Relaxed structures from a DFT study of the aqueous equilibrium [Au(NH3)2(H2O)2]³⁺ ⇌ [Au(NH3)2(OH)(H2O)]²⁺ + H⁺

They can include metastable forms and fragments. Learned potentials proposed many of the starting structures.

A dissolved species (1 Au, 10 H, 2 N and 2 O atoms, charge +3, singlet), relaxed in B3LYP-D4 in a continuum of water:
15
pbc="F F F"
Au -0.065 0.003 0.126
N 1.325 1.172 -0.747
H 1.607 1.913 -0.09
H 2.157 0.622 -1.006
H 0.936 1.611 -1.595
N -0.098 -1.182 -1.504
H -0.777 -1.941 -1.352
H 0.831 -1.596 -1.669
H -0.379 -0.645 -2.337
O -0.022 1.244 1.754
O -1.477 -1.224 0.969
H 0.548 0.899 2.472
H -0.913 1.373 2.141
H -2.376 -0.838 0.924
H -1.299 -1.411 1.914

A dissolved species (1 Au, 10 H, 2 N and 2 O atoms, charge +3, singlet), relaxed in B3LYP-D4 in a continuum of water:
15
pbc="F F F"
Au 0.086 0.079 -0.079
N -0.325 -1.891 0.02
H -1.27 -2.086 -0.341
H 0.361 -2.405 -0.551
H -0.263 -2.223 0.994
N -1.508 0.48 1.087
H -1.381 0.066 2.023
H -2.37 0.102 0.668
H -1.606 1.501 1.185
O 0.462 2.092 -0.16
O 1.696 -0.386 -1.261
H 2.545 -0.112 -0.856
H 1.17 2.358 0.463
H 0.749 2.381 -1.051
H 1.654 0.043 -2.141

A dissolved species (1 Au, 10 H, 2 N and 2 O atoms, charge +3, singlet), relaxed in B3LYP-D4 in a continuum of water:
15
pbc="F F F"
Au 0.003 0.124 -0.051
N 1.306 -1.404 0.11
H 2.168 -1.161 -0.4
H 1.542 -1.573 1.099
H 0.913 -2.267 -0.294
N -1.415 -0.967 0.874
H -1.698 -1.761 0.28
H -1.071 -1.329 1.775
H -2.237 -0.371 1.048
O -1.358 1.649 -0.212
O 1.481 1.195 -0.991
H -1.492 1.93 -1.141
H 1.22 1.485 -1.889
H -1.089 2.447 0.287
H 1.726 2.004 -0.496

A dissolved species (1 Au, 10 H, 2 N and 2 O atoms, charge +3, singlet), relaxed in B3LYP-D4 in a continuum of water:
15
pbc="F F F"
Au 0.002 0.124 -0.066
N 1.299 -1.409 0.099
H 2.167 -1.166 -0.4
H 1.523 -1.584 1.09
H 0.907 -2.268 -0.314
N -1.414 -0.963 0.871
H -1.659 -1.789 0.305
H -1.083 -1.276 1.796
H -2.258 -0.386 0.997
O -1.354 1.652 -0.249
O 1.478 1.182 -1.022
H -1.209 2.178 -1.063
H 1.25 1.381 -1.953
H -1.314 2.283 0.5
H 1.665 2.041 -0.59

A dissolved species with 12 outer waters (1 Au, 34 H, 2 N and 14 O atoms, charge +3, singlet), relaxed in B3LYP-D4 in a continuum of water:
51
pbc="F F F"
Au 0.253 -1.585 0.065
N 1.608 -3.028 0.461
H 2.345 -2.997 -0.274
H 1.979 -2.806 1.407
H 1.166 -3.963 0.481
N -1.243 -2.684 0.868
H -1.035 -3.702 0.86
H -1.332 -2.34 1.843
H -2.117 -2.504 0.362
O -1.136 -0.138 -0.284
O 1.793 -0.447 -0.606
H -0.945 0.408 -1.137
H 1.744 -0.349 -1.628
H -1.089 0.499 0.515
H 1.742 0.485 -0.194
O -2.3 3.508 2.214
H -3.249 3.307 2.249
H -2.118 3.994 3.035
O 3.389 -2.854 -1.787
H 3.466 -3.667 -2.311
H 2.947 -2.224 -2.379
O -1.601 4.832 -0.14
H -1.853 4.417 0.717
H -1.405 5.757 0.075
O 1.605 1.889 0.497
H 1.255 2.547 -0.163
H 2.428 2.26 0.85
O -0.659 1.228 -2.394
H -0.303 2.1 -2.083
H -1.46 1.42 -2.944
O -0.735 1.283 1.819
H 0.151 1.613 1.54
H -1.292 2.078 2
O 1.886 -2.186 3.174
H 1.001 -1.756 3.242
H 2.522 -1.492 3.405
O 0.405 3.474 -1.306
H -0.307 4.027 -0.88
H 0.918 4.076 -1.866
O -0.692 -1.109 3.24
H -1.095 -1.032 4.118
H -0.733 -0.206 2.846
O -0.164 -5.331 0.729
H -0.125 -5.891 1.52
H -0.415 -5.928 0.006
O 1.485 -0.239 -3.134
H 0.681 0.337 -3.065
H 2.152 0.29 -3.6
O -2.846 1.76 -3.928
H -2.999 1.091 -4.615
H -3.673 1.78 -3.42

A dissolved species (1 Au, 9 H, 2 N and 2 O atoms, charge +2, singlet), relaxed in B3LYP-D4 in a continuum of water:
14
pbc="F F F"
Au 0.017 -0.029 -0.199
N 1.717 0.903 -0.855
H 1.95 0.581 -1.801
H 1.587 1.922 -0.875
H 2.507 0.691 -0.232
N -1.677 -1.001 0.416
H -2.119 -1.478 -0.379
H -2.354 -0.341 0.819
H -1.451 -1.705 1.131
O -0.03 -1.026 -1.876
O 0.099 1.142 1.52
H 0.249 -1.934 -1.655
H -0.714 1.668 1.657
H 0.218 0.607 2.329

A dissolved species (1 Au, 9 H, 2 N and 2 O atoms, charge +2, singlet), relaxed in B3LYP-D4 in a continuum of water:
14
pbc="F F F"
Au -0.155 0.049 -0.114
N 0.635 0.772 -1.858
H 1.07 1.69 -1.704
H 1.353 0.133 -2.22
H -0.103 0.872 -2.565
N -0.989 -0.693 1.601
H -0.783 -0.084 2.403
H -2.009 -0.758 1.494
H -0.624 -1.632 1.808
O -1.899 -0.056 -0.982
O 1.721 0.275 0.764
H -2 -0.982 -1.269
H 1.731 0.959 1.461
H 2.052 -0.545 1.18

A dissolved species (1 Au, 9 H, 2 N and 2 O atoms, charge +2, singlet), relaxed in B3LYP-D4 in a continuum of water:
14
pbc="F F F"
Au 0.219 -0.013 0.289
N 1.016 -0.631 -1.455
H 1.227 0.169 -2.066
H 1.89 -1.137 -1.259
H 0.371 -1.263 -1.948
N -1.319 0.951 -0.705
H -1.831 0.304 -1.317
H -1.989 1.352 -0.038
H -0.956 1.718 -1.285
O 1.716 -0.851 1.256
O -0.511 0.625 2.109
H 1.525 -1.805 1.298
H -1.418 0.309 2.296
H 0.057 0.273 2.825

A dissolved species (1 Au, 9 H, 2 N and 2 O atoms, charge +2, singlet), relaxed in B3LYP-D4 in a continuum of water:
14
pbc="F F F"
Au 0.169 -0.312 -0.091
N -0.199 1.136 1.342
H -1.09 1.617 1.168
H -0.244 0.718 2.28
H 0.549 1.841 1.348
N -0.065 1.036 -1.569
H 0.591 1.82 -1.453
H -1.025 1.406 -1.578
H 0.124 0.579 -2.471
O 0.474 -1.731 1.372
O 0.602 -1.692 -1.426
H -0.238 -1.964 -1.836
H -0.297 -1.857 1.96
H 0.649 -2.598 0.952

A dissolved species (1 Au, 9 H, 2 N and 2 O atoms, charge +2, singlet), relaxed in B3LYP-D4 in a continuum of water:
14
pbc="F F F"
Au -0.151 0.045 -0.118
N 0.631 0.787 -1.857
H 1.1 1.686 -1.689
H 1.32 0.133 -2.249
H -0.116 0.929 -2.548
N -0.98 -0.714 1.594
H -0.713 -0.15 2.41
H -2.004 -0.715 1.517
H -0.665 -1.679 1.752
O -1.899 -0.028 -0.981
O 1.734 0.248 0.745
H -2.063 -0.967 -1.186
H 1.769 0.979 1.393
H 2.037 -0.553 1.217

A dissolved species with 12 outer waters (1 Au, 33 H, 2 N and 14 O atoms, charge +2, singlet), relaxed in B3LYP-D4 in a continuum of water:
50
pbc="F F F"
Au -0.688 -0.353 -0.789
N -0.071 0.954 -2.245
H 0.181 1.863 -1.813
H 0.774 0.581 -2.7
H -0.806 1.098 -2.954
N -1.322 -1.642 0.678
H -1.724 -1.078 1.452
H -2.056 -2.26 0.298
H -0.535 -2.202 1.039
O -2.577 -0.233 -1.357
O 1.248 -0.487 -0.16
H -2.627 0.162 -2.26
H 1.482 0.387 0.375
H 1.374 -1.272 0.499
O -2.535 0.967 -3.841
H -3.114 1.737 -3.954
H -2.693 0.412 -4.621
O -2.398 0.27 2.545
H -2.953 0.738 1.864
H -2.995 0.052 3.276
O 1.457 -1.016 3.888
H 0.975 -0.176 3.696
H 2.347 -0.742 4.156
O 3.35 2.642 -2.345
H 4.168 2.77 -1.841
H 3.228 1.663 -2.395
O 1.743 1.624 1.112
H 1.46 2.337 0.49
H 1.092 1.612 1.856
O 1.383 -2.373 1.539
H 2.113 -3.034 1.458
H 1.478 -1.932 2.423
O 0.034 1.251 3.201
H -0.888 0.958 2.979
H -0.062 1.941 3.874
O -3.715 1.428 0.486
H -4.675 1.301 0.484
H -3.371 0.838 -0.233
O -3.573 -2.751 -0.957
H -4.441 -2.697 -0.53
H -3.361 -1.824 -1.222
O 1.102 3.268 -0.966
H 1.951 3.173 -1.473
H 0.883 4.211 -0.971
O 3.388 -4.232 1.317
H 3.178 -4.937 0.684
H 4.223 -3.857 0.996
O 2.748 -0.041 -2.509
H 2.458 -0.406 -1.648
H 3.363 -0.69 -2.883
